Relaxed structures: CdSe/MgSe on ZnTe(001)

Each layer is strained to the substrate's lattice, and an alloy is one quasirandom cell.

A superlattice of the two layers (Cd6Mg6Se12), relaxed in r2SCAN:
24
Lattice="4.3042 0 0 0 4.3042 0 0 0 35.5305" pbc="T T T"
Cd 0 0 0.773
Se 2.152 0 2.317
Cd 2.152 2.152 3.858
Se 0 2.152 5.401
Cd 0 0 6.944
Se 2.152 0 8.487
Cd 2.152 2.152 10.03
Se 0 2.152 11.574
Cd 0 0 13.119
Se 2.152 0 14.664
Cd 2.152 2.152 16.21
Se 0 2.152 17.763
Mg 0 0 19.169
Se 2.152 0 20.589
Mg 2.152 2.152 22.009
Se 0 2.152 23.429
Mg 0 0 24.848
Se 2.152 0 26.266
Mg 2.152 2.152 27.684
Se 0 2.152 29.101
Mg 0 0 30.518
Se 2.152 0 31.935
Mg 2.152 2.152 33.35
Se 0 2.152 34.752
